Relaxed structures: Im-3m V(110) on I4/mmm Sr4P2O(001)

11 cells of V(110) on 3 of Sr4P2O(001), with [1-13] along [010]; the film is strained by +3.0% and −2.9% in the plane and −0.2% along its normal. The learned potential PET-MAD placed the film on the substrate, for up to three pairs of terminations. DFT then relaxed up to 6 Å on each side of the interface, with the rest of the substrate held and the rest of the film rigid, and the same atoms of each slab alone.

The interface (O9P18Sr36V66), relaxed in r2SCAN+rVV10:
129
Lattice="4.796 0 0 0 14.3879 0 0 0 48" pbc="T T F"
Sr 0.003 0.01 7.077
Sr 0.003 4.806 7.077
Sr 0.003 9.601 7.077
P 2.391 2.393 7.643
P 2.391 7.189 7.643
P 2.391 11.985 7.643
O 4.795 -0.001 9.669
O 4.795 4.795 9.669
O 4.795 9.591 9.669
Sr 2.397 0 9.786
Sr 4.793 2.398 9.789
Sr 2.397 4.796 9.786
Sr 4.793 7.194 9.789
Sr 2.397 9.592 9.786
Sr 4.793 11.99 9.789
P 2.398 2.398 11.997
P 2.398 7.194 11.997
P 2.398 11.99 11.997
Sr 0 0 12.633
Sr 0 4.796 12.633
Sr 0 9.592 12.633
Sr 2.398 2.398 15.025
Sr 2.398 7.194 15.025
Sr 2.398 11.99 15.025
P 0 0 15.661
P 0 4.796 15.661
P 0 9.592 15.661
Sr 2.398 0 17.816
Sr 0 2.398 17.816
O 2.398 2.398 17.816
Sr 2.398 4.796 17.816
Sr 0 7.194 17.816
O 2.398 7.194 17.816
Sr 2.398 9.592 17.816
Sr 0 11.99 17.816
O 2.398 11.99 17.816
P 0 0 19.971
P 0 4.796 19.971
P 0 9.592 19.971
Sr 2.398 2.398 20.607
Sr 2.398 7.194 20.607
Sr 2.398 11.99 20.607
Sr 0 0 22.999
Sr 0 4.796 22.999
Sr 0 9.592 22.999
P 2.398 2.398 23.635
P 2.398 7.194 23.635
P 2.398 11.99 23.635
O 0.001 0.001 25.646
O 0.026 4.789 25.576
Sr 0 7.195 25.625
O 4.772 9.6 25.575
Sr 2.399 0.001 25.737
Sr 2.433 4.788 25.735
Sr 2.365 9.601 25.736
Sr 0.003 2.412 25.821
Sr 4.794 11.977 25.819
P 2.4 7.196 27.886
P 2.257 2.493 28.23
Sr 0.291 5.03 28.237
Sr 4.508 9.362 28.238
P 2.542 11.899 28.23
Sr 0.004 0 28.306
V 3.283 6.537 30.401
V 1.521 7.857 30.4
V 2.529 1.274 30.509
V 0.466 2.613 30.509
V 2.943 3.875 30.541
V 1.859 10.519 30.54
V 4.338 11.78 30.512
V 2.278 13.12 30.509
V 0.72 5.356 30.946
V 4.083 9.038 30.946
V 0.005 0.003 30.968
V 3.915 1.971 32.63
V 1.697 3.251 32.591
V 3.11 11.145 32.592
V 0.892 12.425 32.631
V 1.34 0.685 32.704
V 4.274 4.545 32.674
V 2.182 5.898 32.674
V 0.005 7.198 32.683
V 2.623 8.498 32.674
V 0.531 9.851 32.674
V 3.468 13.712 32.704
V 3.051 3.913 34.733
V 1.757 10.484 34.734
V 0.006 0.005 34.778
V 2.621 1.316 34.767
V 0.43 2.624 34.775
V 0.841 5.247 34.768
V 3.477 6.533 34.775
V 1.329 7.864 34.775
V 3.967 9.15 34.768
V 4.379 11.774 34.775
V 2.187 13.081 34.767
V 1.312 0.657 36.841
V 3.928 1.965 36.841
V 1.748 3.273 36.841
V 4.364 4.581 36.841
V 2.183 5.889 36.841
V 0.004 7.197 36.841
V 2.619 8.505 36.841
V 0.44 9.813 36.841
V 3.056 11.121 36.841
V 0.876 12.429 36.841
V 3.491 13.737 36.841
V 2.613 1.306 38.967
V 0.433 2.614 38.967
V 3.049 3.922 38.967
V 0.869 5.23 38.967
V 3.485 6.538 38.967
V 1.305 7.846 38.967
V 3.921 9.154 38.967
V 1.741 10.462 38.967
V 4.357 11.77 38.967
V 2.177 13.078 38.967
V 4.793 14.386 38.967
V 1.301 0.645 40.934
V 3.917 1.953 40.934
V 1.737 3.261 40.934
V 4.353 4.569 40.934
V 2.173 5.877 40.934
V 4.789 7.185 40.934
V 2.609 8.493 40.934
V 0.429 9.801 40.934
V 3.045 11.109 40.934
V 0.865 12.417 40.934
V 3.481 13.725 40.934

The strained slab of Im-3m V(110) alone (V66), relaxed in r2SCAN+rVV10:
66
Lattice="4.796 0 0 0 14.3879 0 0 0 24" pbc="T T F"
V 0.003 0.006 6.889
V 2.619 1.314 6.889
V 0.439 2.622 6.889
V 3.055 3.93 6.889
V 0.875 5.238 6.889
V 3.491 6.546 6.889
V 1.311 7.854 6.889
V 3.927 9.162 6.889
V 1.747 10.47 6.889
V 4.363 11.778 6.889
V 2.183 13.086 6.889
V 1.314 0.66 8.861
V 3.93 1.968 8.861
V 1.75 3.276 8.861
V 4.366 4.584 8.861
V 2.186 5.892 8.861
V 0.006 7.2 8.861
V 2.622 8.508 8.861
V 0.442 9.816 8.861
V 3.058 11.124 8.861
V 0.878 12.432 8.861
V 3.494 13.74 8.861
V 0.01 0.008 10.973
V 2.626 1.316 10.973
V 0.446 2.624 10.973
V 3.062 3.932 10.973
V 0.882 5.24 10.973
V 3.498 6.548 10.973
V 1.318 7.856 10.973
V 3.934 9.164 10.973
V 1.754 10.472 10.973
V 4.37 11.78 10.973
V 2.19 13.088 10.973
V 1.318 0.662 13.04
V 3.934 1.97 13.04
V 1.754 3.279 13.04
V 4.37 4.587 13.04
V 2.189 5.894 13.04
V 0.009 7.202 13.04
V 2.626 8.51 13.04
V 0.446 9.818 13.04
V 3.062 11.126 13.04
V 0.881 12.434 13.04
V 3.498 13.742 13.04
V 0.003 0.004 15.165
V 2.619 1.312 15.165
V 0.439 2.62 15.165
V 3.055 3.928 15.165
V 0.875 5.236 15.165
V 3.491 6.544 15.165
V 1.311 7.852 15.165
V 3.927 9.16 15.165
V 1.747 10.468 15.165
V 4.363 11.776 15.165
V 2.183 13.084 15.165
V 1.307 0.65 17.133
V 3.923 1.958 17.133
V 1.743 3.267 17.133
V 4.359 4.574 17.133
V 2.179 5.883 17.133
V 4.795 7.191 17.133
V 2.615 8.498 17.133
V 0.435 9.806 17.133
V 3.051 11.114 17.133
V 0.871 12.422 17.133
V 3.487 13.73 17.133
